Relaxed surfaces of TcRu3 (P-6m2)

Miller indices refer to the conventional cell with roughly a = 2.7 Å, c = 8.6 Å. A slab's termination, or an adsorbate's site, needn't be the most stable one. Unless it was free, the lattice is the bulk crystal's, which may come from another functional.

A (0001) slab (6 Ru and 2 Tc atoms), relaxed in r2SCAN with the first 4 atoms held:
8
Lattice="2.7131 0 0 -1.3565 2.3496 0 0 0 29.4362" pbc="T T F"
Tc 0 0 11.504
Ru 0 1.566 13.648
Ru 0 0 15.788
Ru 0 1.566 17.929
Ru 0 0 7.298
Ru 0 1.566 9.34
Tc 0 0 20.107
Ru 0 1.566 22.129
